Relaxed surfaces of Pt16Pd4Se11As5 (P1)

Miller indices refer to the conventional cell with roughly a = 6.6 Å, b = 9.4 Å, c = 11.1 Å, alpha = 90.2°, beta = 102.6°, gamma = 90.5°. A slab's termination, or an adsorbate's site, needn't be the most stable one. Unless it was free, the lattice is the bulk crystal's, which may come from another functional.

A (10-2) slab (15 As, 12 Pd, 48 Pt and 33 Se atoms), relaxed in r2SCAN with the first 36 atoms held:
108
Lattice="9.3344 0 0 -0.0604 15.2716 0 0 0 27.1564" pbc="T T F"
Se 2.799 12.739 11.85
Se 1.809 5.092 11.88
Se 6.51 5.113 11.878
Se 7.466 12.727 11.853
Pt 4.267 10.741 12.033
Pt 8.953 10.733 12.007
Pd 0.377 3.104 12.085
Pd 5.035 3.089 12.077
As 3.259 1.451 12.536
As 1.364 9.089 12.463
As 6.018 9.094 12.462
Se 7.914 1.419 12.551
Pt 5.116 6.815 12.945
Pt 0.43 6.823 12.954
Pt 8.858 14.444 12.994
Pt 4.162 14.496 12.969
Pt 3.493 4.669 13.572
Pt 8.172 4.693 13.59
Pt 1.124 12.316 13.559
Pt 5.793 12.31 13.57
Pt 7.386 10.185 14.136
Pt 1.88 2.518 14.2
Pt 6.532 2.547 14.212
Pt 2.714 10.179 14.154
Se 3.729 7.93 14.621
Se 8.387 7.963 14.609
As 0.969 0.261 14.651
As 5.594 0.269 14.673
Pd 1.967 6.235 15.106
Pd 6.607 6.258 15.075
Pt 2.646 13.889 15.108
Pt 7.299 13.889 15.108
Se 0.503 4.284 15.307
Se 5.161 4.284 15.275
Se 4.123 11.891 15.283
Se 8.788 11.906 15.267
Se 2.72 8.119 7.127
Se 7.388 8.12 7.144
Se 1.918 0.47 7.181
Se 6.643 0.551 7.158
Pt 4.179 6.124 7.522
Pt 8.849 6.126 7.489
Pd 0.404 13.768 7.513
Pd 5.118 13.784 7.477
Se 7.976 12.062 7.75
As 1.18 4.468 7.844
As 5.863 4.475 7.812
As 3.45 12.094 7.881
Pt 0.537 2.168 8.306
Pt 5.225 2.174 8.302
Pt 4.106 9.823 8.296
Pt 8.808 9.806 8.321
Pt 3.604 0.039 8.907
Pt 8.265 0.064 8.921
Pt 1.086 7.695 8.911
Pt 5.763 7.68 8.933
Pt 2.645 5.495 9.53
Pt 7.32 5.512 9.512
Pt 1.965 13.108 9.511
Pt 6.611 13.145 9.527
Se 3.761 3.279 9.915
Se 8.421 3.318 9.901
As 0.923 10.891 9.923
As 5.547 10.905 9.946
Pd 2.047 1.56 10.431
Pd 6.697 1.59 10.411
Pt 2.625 9.225 10.427
Pt 7.282 9.24 10.424
Se 8.768 7.261 10.635
Se 0.526 14.869 10.64
Se 5.201 14.868 10.614
Se 4.107 7.233 10.656
Se 2.87 2.116 16.489
Se 7.546 2.115 16.491
Se 1.711 9.779 16.526
Se 6.399 9.795 16.525
Pt 4.347 0.121 16.713
Pt 9.03 0.12 16.693
Pd 0.277 7.785 16.751
Pd 4.939 7.755 16.751
As 3.21 6.09 17.24
As 1.349 13.732 17.181
As 6.002 13.731 17.182
Se 7.88 6.065 17.267
Pt 4.287 3.905 17.589
Pt 8.976 3.86 17.643
Pt 0.302 11.498 17.618
Pt 4.973 11.49 17.616
Pt 1.212 1.667 18.221
Pt 5.885 1.657 18.209
Pt 3.376 9.308 18.233
Pt 8.051 9.332 18.242
Pt 2.764 14.821 18.812
Pt 7.427 14.82 18.794
Pt 1.763 7.183 18.85
Pt 6.425 7.205 18.853
As 1.167 4.895 19.274
As 5.724 4.905 19.333
Se 3.602 12.574 19.387
Se 8.263 12.591 19.388
Pt 2.818 3.233 19.62
Pt 7.413 3.234 19.625
Pd 1.838 10.877 19.639
Pd 6.495 10.872 19.643
Se 4.257 1.224 19.99
Se 8.9 1.247 19.989
Se 0.385 8.92 19.98
Se 5.042 8.892 19.973

A (001) slab (5 As, 4 Pd, 16 Pt and 11 Se atoms), relaxed in r2SCAN with the first 12 atoms held:
36
Lattice="6.6344 0 0 -0.0427 9.3343 0 0 0 23.5839" pbc="T T F"
As 1.776 0.977 10.59
Se 4.445 2.85 10.58
As 1.775 5.603 10.58
Se 4.418 7.517 10.57
Pt 6.471 4.222 11.039
Pt 6.431 8.918 10.984
Pt 3.041 1.894 12.51
Pt 3.048 6.546 12.522
As 1.101 3.264 12.925
Se 1.069 7.92 12.891
Se 5.077 0.527 12.984
Se 5.033 5.184 13.007
Pt 4.323 2.753 7.246
Pt 4.293 7.431 7.26
Se 6.27 4.209 7.482
Se 6.252 8.871 7.489
As 2.386 6.102 7.649
As 2.404 1.443 7.652
Pt 3.137 4.297 9.034
Pt 3.097 8.978 9.049
Pt 5.391 1.138 9.099
Pt 0.907 2.712 9.062
Pt 5.374 5.8 9.1
Pt 0.888 7.364 9.054
Pt 4.109 8.119 14.44
Pd 1.973 0.352 14.469
Pd 6.367 1.992 14.481
Pt 4.112 3.44 14.451
Pd 1.941 5.015 14.456
Pd 6.35 6.655 14.514
Se 3.289 1.765 16.025
Se 3.297 6.48 16.044
Se 0.544 3.69 16.106
Pt 5.247 0.363 16.203
Pt 5.227 5.064 16.211
Se 0.538 8.344 16.172

A (101) slab (15 As, 12 Pd, 48 Pt and 33 Se atoms), relaxed in r2SCAN with the first 36 atoms held:
108
Lattice="9.3344 0 0 0.0306 14.1841 0 0 0 28.6228" pbc="T T F"
Pt 2.707 13.469 12.211
Pt 7.36 13.468 12.211
As 1.394 11.401 12.266
As 6.048 11.402 12.272
Pt 8.888 1.439 12.577
Pt 4.192 1.469 12.626
Se 0.503 3.866 12.802
Se 5.161 3.898 12.799
Pt 3.493 5.628 13.033
Pt 8.172 5.612 13.057
Se 1.809 7.35 13.304
Se 6.51 7.354 13.325
Pt 2.744 9.813 13.502
Pt 7.417 9.832 13.506
As 5.595 14.048 13.817
As 0.969 14.069 13.808
Pt 4.298 11.975 13.874
Pt 8.984 12 13.864
Pd 1.967 4.238 14.728
Pd 6.607 4.271 14.748
As 3.228 2.097 14.805
Se 7.884 2.079 14.775
Pt 0.43 6.433 15.124
Pt 5.116 6.442 15.114
Se 4.154 8.84 15.306
Se 8.819 8.857 15.32
Pt 1.155 10.594 15.577
Pt 5.824 10.583 15.573
Se 2.829 12.335 15.848
Se 7.497 12.331 15.836
Pt 1.85 0.534 16.016
Pt 6.501 0.524 16.045
Pd 0.346 2.693 16.412
Pd 5.005 2.699 16.397
Se 3.729 4.871 16.373
Se 8.387 4.886 16.405
As 1.495 1.527 7.305
As 6.16 1.525 7.306
Pt 2.715 3.679 7.373
Pt 7.361 3.67 7.391
Se 0.547 8.179 7.585
Se 5.183 8.194 7.596
Pt 8.955 5.811 7.79
Pt 4.231 5.863 7.834
Pt 3.594 9.943 8.042
Pt 8.29 9.929 8.05
Se 1.918 11.668 8.148
Se 6.625 11.665 8.144
Pt 2.741 14.018 8.488
Pt 7.417 14.025 8.486
Pt 4.3 2.016 8.8
Pt 8.974 2.027 8.803
As 0.909 4.127 8.788
As 5.528 4.136 8.783
Pd 1.961 8.557 9.606
Pd 6.601 8.594 9.614
Se 7.836 6.438 9.785
As 3.172 6.458 9.849
Pt 0.494 10.771 10.035
Pt 5.175 10.778 10.016
Se 4.163 13.088 10.245
Se 8.828 13.108 10.253
Pt 1.105 0.676 10.539
Pt 5.761 0.667 10.541
Se 2.806 2.409 10.789
Se 7.455 2.405 10.782
Pt 1.851 4.806 10.962
Pt 6.505 4.811 10.981
Pd 0.363 7.019 11.337
Pd 5.025 7.036 11.326
Se 3.741 9.213 11.283
Se 8.393 9.222 11.299
Pt 2.659 9.135 17.282
Pt 7.325 9.131 17.28
As 1.337 7.067 17.362
As 6.01 7.056 17.37
Pt 4.168 11.379 17.692
Pt 8.848 11.362 17.661
Se 0.483 13.787 17.867
Se 5.169 13.822 17.867
Pt 3.424 1.357 18.05
Pt 8.083 1.34 18.081
Se 1.76 3.086 18.347
Se 6.446 3.09 18.386
Pt 2.742 5.472 18.565
Pt 7.417 5.477 18.596
As 0.852 9.715 18.774
As 5.506 9.702 18.771
Pt 4.233 7.655 18.966
Pt 8.902 7.67 18.983
Pd 1.975 0.049 19.759
Pd 6.619 0.052 19.816
As 3.157 12.04 19.866
Se 7.837 12.013 19.974
Pt 0.31 2.172 20.08
Pt 4.989 2.151 20.087
Se 4.181 4.486 20.501
Se 8.9 4.514 20.515
Pt 5.837 6.238 20.528
Pt 1.208 6.27 20.52
Pt 6.501 10.291 20.824
Pt 1.863 10.354 20.821
Se 2.79 8.032 21.032
Se 7.419 7.982 21.041
Pd 5.031 12.593 21.187
Pd 0.456 12.678 21.193
Se 3.722 0.582 21.468
Se 8.402 0.649 21.499

A (11-1) slab (15 As, 12 Pd, 48 Pt and 33 Se atoms), relaxed in r2SCAN with the first 42 atoms held:
108
Lattice="11.4766 0 0 -2.4073 11.3455 0 0 0 29.2446" pbc="T T F"
Pt 10.493 2.19 11.793
Se 1.993 3.931 12.321
As -0.336 9.609 12.296
Se 4.367 0.7 12.353
Pt 3.511 10.089 12.482
Pd 7.981 2.486 12.65
Se 7.348 9.777 12.841
Pt -0.276 4.6 12.941
Pt 1.598 8.292 13.042
Pt 9.284 8.242 13.113
Pt 5.452 8.274 13.073
Pt 2.098 0.586 13.237
Se 3.555 6.785 13.311
Pd 5.338 2.669 13.563
Pt 7.375 6.435 13.678
Se 8.928 4.467 13.83
As -0.27 6.929 13.846
Se -0.164 1.292 13.879
Pt 2.817 2.998 14.399
As 8.178 1.532 14.937
Se 5.781 4.701 14.874
As 3.518 10.417 14.878
Pt 7.286 10.937 15.042
Pd 0.294 3.312 15.197
Se -0.316 10.562 15.417
Pt 3.511 5.395 15.519
Pt 5.418 9.09 15.627
Pt 1.645 9.047 15.678
Pt 9.26 9.06 15.659
Pt 5.935 1.367 15.805
Se 7.365 7.56 15.898
Pd 9.148 3.455 16.126
Pt -0.284 7.246 16.247
Se 1.244 5.295 16.404
As 3.552 7.722 16.431
Se 3.639 2.073 16.487
Pt 6.633 3.781 16.949
Se 0.507 2.291 17.509
Se 9.61 5.522 17.477
As 7.281 11.201 17.452
Pt 2.059 0.335 17.638
Pd 4.121 4.078 17.806
Se 5.793 1.82 7.218
Se 5.936 10.504 7.162
As 3.472 8.1 7.452
Se -0.379 8.119 7.577
Pt 7.299 8.534 7.569
Pd 0.302 0.743 7.802
Pt 3.645 2.869 7.913
Pt 5.383 6.713 7.934
Se 7.328 5.189 8.015
Pt 1.597 6.671 7.99
Pt 9.195 6.686 7.98
Pt 3.529 10.548 7.989
Se 1.284 2.91 8.449
Pd 9.181 1.037 8.481
As 3.541 5.251 8.576
Se 1.195 11.108 8.635
Pt -0.212 4.852 8.724
Pt 6.73 1.375 9.379
Se 9.626 3.118 9.713
Pt -0.326 9.333 9.834
As 7.317 8.824 9.868
As -1.803 11.255 9.967
Pd 4.172 1.66 10.136
Se 3.525 8.94 10.182
Pt 7.344 3.826 10.323
Pt 5.456 7.434 10.544
Pt 1.628 7.491 10.521
Pt 9.247 7.509 10.499
Pt 7.39 11.122 10.728
Se -0.287 6.023 10.79
Pd 1.54 1.898 10.947
Pt 3.554 5.628 11.055
Se 5.092 3.701 11.248
As 7.373 6.11 11.275
Se 7.517 0.458 11.443
Se 3.493 11.33 17.947
Pt 7.328 6.189 18.056
Pt 1.583 9.855 18.213
Pt 9.212 9.91 18.185
Pt 5.431 9.842 18.25
Pt 9.735 2.16 18.429
Se -0.335 8.42 18.467
Pd 1.435 4.305 18.616
Pt 3.523 8.091 18.864
As 7.361 8.509 18.875
Se 5.041 6.086 18.967
Se 7.467 2.892 19.052
Pt 10.44 4.609 19.583
Se 1.823 6.46 19.848
Pt 5.848 1.152 20.037
As 2.101 0.578 20.077
As 4.296 2.954 20.081
Pd 7.893 4.951 20.321
Pt -0.454 7.032 20.622
Se 9.782 0.854 20.702
Pt 2.025 2.83 20.767
Pt -2.194 10.611 20.808
Pt 1.638 10.605 20.776
Pt 5.514 10.702 20.784
Pd 5.095 4.964 21.106
Pt 7.338 8.809 21.175
Se 3.648 9.219 21.168
As -0.29 9.335 21.465
Se 8.724 6.885 21.601
Se 0.067 4.101 21.703
Pt 2.447 5.221 21.691
